Relaxed crystal structures

Lu5Si3C (P63/mcm), relaxed in r2SCAN:
{"group": "P6_3/mcm", "cell": {"a": 8.19, "c": 6.209}, "sites": [["Lu", "4d", "1/3", "2/3", 0], ["Lu", "6g", 0.2225, 0, 0.25], ["Si", "6g", 0.5906, 0, 0.25], ["C", "2b", 0, 0, 0]]}

La5Ge3C (P63/mcm), relaxed in r2SCAN:
{"group": "P6_3/mcm", "cell": {"a": 8.995, "c": 7.036}, "sites": [["La", "4d", "1/3", "2/3", 0], ["La", "6g", 0.2201, 0, 0.25], ["Ge", "6g", 0.5832, 0, 0.25], ["C", "2b", 0, 0, 0]]}

La2Th3Ge3C (P63/mcm), relaxed in r2SCAN:
{"group": "P6_3/mcm", "cell": {"a": 9.027, "c": 6.546}, "sites": [["La", "4d", "1/3", "2/3", 0], ["Th", "6g", 0.2267, 0, 0.25], ["Ge", "6g", 0.6074, 0, 0.25], ["C", "2b", 0, 0, 0]]}

La5Sn3C (P63/mcm), relaxed in r2SCAN:
{"group": "P6_3/mcm", "cell": {"a": 9.505, "c": 7.033}, "sites": [["La", "4d", "1/3", "2/3", 0], ["La", "6g", 0.2126, 0, 0.25], ["Sn", "6g", 0.5859, 0, 0.25], ["C", "2b", 0, 0, 0]]}

Sr2Th3Sn3C (P63/mcm), relaxed in r2SCAN:
{"group": "P6_3/mcm", "cell": {"a": 9.505, "c": 6.682}, "sites": [["Sr", "4d", "1/3", "2/3", 0], ["Th", "6g", 0.2182, 0, 0.25], ["Sn", "6g", 0.6066, 0, 0.25], ["C", "2b", 0, 0, 0]]}

Ba2Th3Sn3C (P63/mcm), relaxed in r2SCAN:
{"group": "P6_3/mcm", "cell": {"a": 9.882, "c": 6.637}, "sites": [["Ba", "4d", "1/3", "2/3", 0], ["Th", "6g", 0.2096, 0, 0.25], ["Sn", "6g", 0.6226, 0, 0.25], ["C", "2b", 0, 0, 0]]}

Ba2Th3CSb3 (P63/mcm), relaxed in r2SCAN:
{"group": "P6_3/mcm", "cell": {"a": 9.779, "c": 6.617}, "sites": [["Ba", "4d", "1/3", "2/3", 0], ["Th", "6g", 0.2085, 0, 0.25], ["Sb", "6g", 0.622, 0, 0.25], ["C", "2b", 0, 0, 0]]}

Sr2Th3CSb3 (P63/mcm), relaxed in r2SCAN:
{"group": "P6_3/mcm", "cell": {"a": 9.411, "c": 6.634}, "sites": [["Sr", "4d", "1/3", "2/3", 0], ["Th", "6g", 0.2163, 0, 0.25], ["Sb", "6g", 0.6052, 0, 0.25], ["C", "2b", 0, 0, 0]]}

Y5Si3C (P63/mcm), relaxed in r2SCAN:
{"group": "P6_3/mcm", "cell": {"a": 8.447, "c": 6.478}, "sites": [["Y", "4d", "1/3", "2/3", 0], ["Y", "6g", 0.2217, 0, 0.25], ["Si", "6g", 0.5888, 0, 0.25], ["C", "2b", 0, 0, 0]]}

La5CSb3 (P63/mcm), relaxed in r2SCAN:
{"group": "P6_3/mcm", "cell": {"a": 9.483, "c": 6.862}, "sites": [["La", "4d", "1/3", "2/3", 0], ["La", "6g", 0.2144, 0, 0.25], ["Sb", "6g", 0.5992, 0, 0.25], ["C", "2b", 0, 0, 0]]}

La3Th2Si3C (P63/mcm), relaxed in r2SCAN:
{"group": "P6_3/mcm", "cell": {"a": 8.863, "c": 6.877}, "sites": [["Th", "4d", "1/3", "2/3", 0], ["La", "6g", 0.221, 0, 0.25], ["Si", "6g", 0.5846, 0, 0.25], ["C", "2b", 0, 0, 0]]}

La2Y3Si3C (P63/mcm), relaxed in r2SCAN:
{"group": "P6_3/mcm", "cell": {"a": 8.706, "c": 6.618}, "sites": [["La", "4d", "1/3", "2/3", 0], ["Y", "6g", 0.2162, 0, 0.25], ["Si", "6g", 0.5998, 0, 0.25], ["C", "2b", 0, 0, 0]]}

Sr2Th3Ge3C (P63/mcm), relaxed in r2SCAN:
{"group": "P6_3/mcm", "cell": {"a": 9.068, "c": 6.594}, "sites": [["Sr", "4d", "1/3", "2/3", 0], ["Th", "6g", 0.2272, 0, 0.25], ["Ge", "6g", 0.6126, 0, 0.25], ["C", "2b", 0, 0, 0]]}

Sr2Th3Si3C (P63/mcm), relaxed in r2SCAN:
{"group": "P6_3/mcm", "cell": {"a": 9.043, "c": 6.549}, "sites": [["Sr", "4d", "1/3", "2/3", 0], ["Th", "6g", 0.2283, 0, 0.25], ["Si", "6g", 0.6145, 0, 0.25], ["C", "2b", 0, 0, 0]]}

Ca2Th3Ge3C (P63/mcm), relaxed in r2SCAN:
{"group": "P6_3/mcm", "cell": {"a": 8.853, "c": 6.474}, "sites": [["Ca", "4d", "1/3", "2/3", 0], ["Th", "6g", 0.2331, 0, 0.25], ["Ge", "6g", 0.6036, 0, 0.25], ["C", "2b", 0, 0, 0]]}

Y5Ge3C (P63/mcm), relaxed in r2SCAN:
{"group": "P6_3/mcm", "cell": {"a": 8.479, "c": 6.522}, "sites": [["Y", "4d", "1/3", "2/3", 0], ["Y", "6g", 0.2205, 0, 0.25], ["Ge", "6g", 0.5892, 0, 0.25], ["C", "2b", 0, 0, 0]]}

Y5Ge3C (P63/mcm), relaxed in PBEsol:
{"group": "P6_3/mcm", "cell": {"a": 8.427, "c": 6.37}, "sites": [["Y", "4d", "1/3", "2/3", 0], ["Y", "6g", 0.2223, 0, 0.25], ["Ge", "6g", 0.5907, 0, 0.25], ["C", "2b", 0, 0, 0]]}
